Relaxed structures from a DFT study of interstitial C at the asymmetric 52.2° grain boundary (3 -4 0)/(2 -11 10) (Σ75) in fcc Rh

They can include metastable forms and reference structures, such as a clean host or a free molecule. Learned potentials proposed many of the starting structures, and made any amorphous part.

The boundary with its guest (C2Rh234), relaxed in r2SCAN:
236
Lattice="9.6897 0 -0.0055 2.2361 11.1804 -0.004 4.748 2.8963 30.3281" pbc="T T T"
Rh 3.546 0.263 0.19
Rh 4.291 3.99 0.195
Rh 5.024 7.709 0.183
Rh 0.936 0.784 0.575
Rh 1.679 4.509 0.58
Rh 2.425 8.234 0.564
Rh 8.011 1.303 0.941
Rh 9.498 8.753 0.924
Rh 8.764 5.041 0.958
Rh 5.409 1.833 1.328
Rh 6.149 5.557 1.337
Rh 6.886 9.272 1.335
Rh 2.802 2.353 1.717
Rh 3.539 6.064 1.71
Rh 4.291 9.807 1.713
Rh 9.874 2.871 2.093
Rh 10.625 6.6 2.083
Rh 11.367 10.32 2.074
Rh 7.271 3.401 2.476
Rh 8.004 7.128 2.473
Rh 8.748 10.834 2.45
Rh 6.15 11.383 2.838
Rh 4.658 3.918 2.856
Rh 5.388 7.63 2.856
Rh 1.31 0.72 3.237
Rh 2.049 4.417 3.25
Rh 2.801 8.161 3.214
Rh 8.369 1.224 3.569
Rh 9.129 4.97 3.608
Rh 9.88 8.679 3.584
Rh 5.784 1.761 4.003
Rh 6.52 5.493 4.021
Rh 7.234 9.2 3.986
Rh 3.175 2.275 4.385
Rh 3.904 5.974 4.391
Rh 4.655 9.762 4.353
Rh 10.244 2.786 4.747
Rh 11.007 6.51 4.722
Rh 11.765 10.237 4.73
Rh 8.37 7.051 5.121
Rh 9.091 10.749 5.065
Rh 7.649 3.345 5.181
Rh 5.059 3.833 5.473
Rh 6.539 11.351 5.492
Rh 5.747 7.553 5.554
Rh 3.188 8.106 5.842
Rh 1.729 0.699 5.981
Rh 2.378 4.252 5.991
Rh 8.759 1.049 6.135
Rh 10.272 8.599 6.193
Rh 9.479 4.923 6.275
Rh 6.252 1.73 6.724
Rh 6.849 5.488 6.701
Rh 7.625 9.128 6.672
Rh 5.118 9.67 6.914
Rh 4.207 5.743 7.122
Rh 11.393 6.526 7.328
Rh 10.193 2.724 7.352
Rh 12.226 10.291 7.56
Rh 9.544 10.523 7.6
Rh 4.188 3.089 7.73
Rh 8.82 6.968 7.696
Rh 6.686 11.552 8.047
Rh 7.904 3.852 8.272
Rh 6.3 7.596 8.438
Rh 3.733 7.933 8.363
Rh 8.277 1.351 8.604
Rh 2.103 4.463 8.677
Rh 2.242 1.589 8.795
Rh 10.801 8.518 8.801
Rh 5.617 5.023 9.195
Rh 4.714 10.241 9.299
Rh 5.954 2.279 9.43
Rh 9.233 5.576 9.827
Rh 8.597 8.259 9.849
Rh 8.471 10.86 9.792
Rh 9.64 2.922 10.018
C 11.616 3.083 10.13
Rh 12.218 11.356 10.143
Rh 3.395 6.188 10.324
Rh 3.852 3.466 10.451
Rh 12.621 8.808 10.541
Rh 6.298 11.924 10.684
Rh 6.558 9.284 10.832
Rh 6.946 6.632 10.857
Rh 7.387 4 10.963
Rh 7.801 1.317 11.2
Rh 10.711 7.214 11.323
Rh 10.339 9.821 11.292
Rh 11.158 4.616 11.492
Rh 11.524 1.82 11.705
Rh 4.419 10.403 11.913
Rh 5.159 5.111 12.008
Rh 4.782 7.746 11.987
Rh 5.548 2.42 12.154
Rh 8.155 10.932 12.369
Rh 8.879 5.633 12.492
Rh 8.484 8.276 12.479
Rh 9.241 2.975 12.688
Rh 11.847 11.481 12.84
Rh 12.599 6.194 13.02
Rh 12.235 8.837 13.061
Rh 3.307 3.52 13.175
Rh 5.92 12.047 13.36
Rh 6.286 9.378 13.515
Rh 6.653 6.72 13.579
Rh 7.012 4.074 13.662
Rh 7.392 1.401 13.84
Rh 9.996 9.919 14.001
Rh 10.365 7.268 14.083
Rh 10.74 4.613 14.164
Rh 11.114 1.955 14.335
Rh 13.733 10.476 14.532
Rh 4.419 7.812 14.643
Rh 4.789 5.159 14.659
Rh 5.171 2.51 14.831
Rh 7.775 11.024 15.016
Rh 8.136 8.366 15.137
Rh 8.521 5.704 15.195
Rh 8.881 3.045 15.316
Rh 11.486 11.559 15.501
Rh 12.238 6.257 15.689
Rh 11.868 8.91 15.672
Rh 2.924 3.593 15.8
Rh 5.543 12.114 15.997
Rh 6.291 6.801 16.249
Rh 5.917 9.456 16.168
Rh 6.661 4.15 16.331
Rh 9.265 12.668 16.492
Rh 9.645 9.995 16.67
Rh 10.371 4.691 16.817
Rh 10.004 7.349 16.752
Rh 10.736 2.023 16.971
Rh 13.349 10.549 17.157
Rh 4.421 5.232 17.27
Rh 4.058 7.875 17.312
Rh 4.81 2.588 17.491
Rh 7.416 11.094 17.643
Rh 7.778 8.437 17.84
Rh 8.173 5.793 17.852
Rh 8.502 3.137 17.963
Rh 11.109 11.649 18.178
Rh 11.874 6.323 18.345
Rh 11.498 8.958 18.324
Rh 12.237 3.666 18.419
Rh 5.133 12.249 18.626
Rh 5.499 9.453 18.84
Rh 6.318 4.248 19.04
Rh 5.946 6.855 19.008
Rh 8.856 12.752 19.131
Rh 9.27 10.069 19.368
Rh 10.099 4.785 19.5
Rh 9.71 7.438 19.475
Rh 10.359 2.145 19.647
Rh 4.035 5.261 19.791
Rh 12.805 10.604 19.881
Rh 13.262 7.881 20.008
Rh 4.438 2.713 20.189
C 5.058 10.994 20.189
Rh 7.017 11.148 20.313
Rh 8.186 3.209 20.539
Rh 8.059 5.81 20.482
Rh 7.424 8.493 20.505
Rh 10.702 11.79 20.901
Rh 11.943 3.828 21.032
Rh 11.04 9.046 21.136
Rh 5.855 5.551 21.53
Rh 14.415 12.48 21.536
Rh 14.554 9.606 21.655
Rh 8.379 12.718 21.728
Rh 10.357 6.473 21.893
Rh 12.924 6.136 21.969
Rh 8.753 10.217 22.06
Rh 9.97 2.517 22.285
Rh 7.837 7.101 22.636
Rh 12.468 10.98 22.602
Rh 7.112 3.546 22.732
Rh 4.431 3.778 22.771
Rh 5.263 7.543 23.003
Rh 6.464 11.345 22.979
Rh 12.45 8.326 23.21
Rh 11.539 4.399 23.417
Rh 9.808 8.581 23.63
Rh 10.405 12.339 23.608
Rh 9.032 4.941 23.66
Rh 6.385 5.47 24.139
Rh 7.178 9.147 24.056
Rh 7.898 13.02 24.196
Rh 14.279 9.817 24.34
Rh 14.928 13.37 24.351
Rh 13.469 5.964 24.489
Rh 10.118 2.718 24.84
Rh 10.909 6.516 24.777
Rh 11.597 10.237 24.859
Rh 8.287 7.018 25.21
Rh 9.008 10.724 25.15
Rh 7.566 3.32 25.266
Rh 4.892 3.832 25.601
Rh 5.649 7.559 25.61
Rh 6.412 11.283 25.585
Rh 12.752 8.095 25.941
Rh 13.481 11.794 25.947
Rh 12.001 4.307 25.978
Rh 9.423 4.87 26.346
Rh 10.136 8.576 26.31
Rh 10.873 12.308 26.329
Rh 6.777 5.391 26.747
Rh 7.528 9.099 26.724
Rh 8.288 12.845 26.762
Rh 13.855 5.908 27.117
Rh 14.608 9.652 27.082
Rh 15.346 13.349 27.094
Rh 10.506 2.686 27.493
Rh 11.269 6.439 27.476
Rh 11.998 10.151 27.476
Rh 7.909 3.235 27.881
Rh 8.652 6.941 27.859
Rh 9.385 10.668 27.855
Rh 6.032 7.47 28.248
Rh 6.782 11.198 28.239
Rh 5.289 3.749 28.258
Rh 12.366 4.262 28.619
Rh 13.118 8.005 28.622
Rh 13.855 11.716 28.615
Rh 9.771 4.797 28.997
Rh 10.508 8.512 28.994
Rh 11.247 12.236 29.004
Rh 7.159 5.316 29.407
Rh 7.893 9.028 29.373
Rh 8.645 12.766 29.39
Rh 14.231 5.835 29.767
Rh 14.978 9.56 29.752
Rh 15.721 13.285 29.757
Rh 11.632 6.36 30.148
Rh 12.365 10.079 30.137
Rh 13.111 13.807 30.141
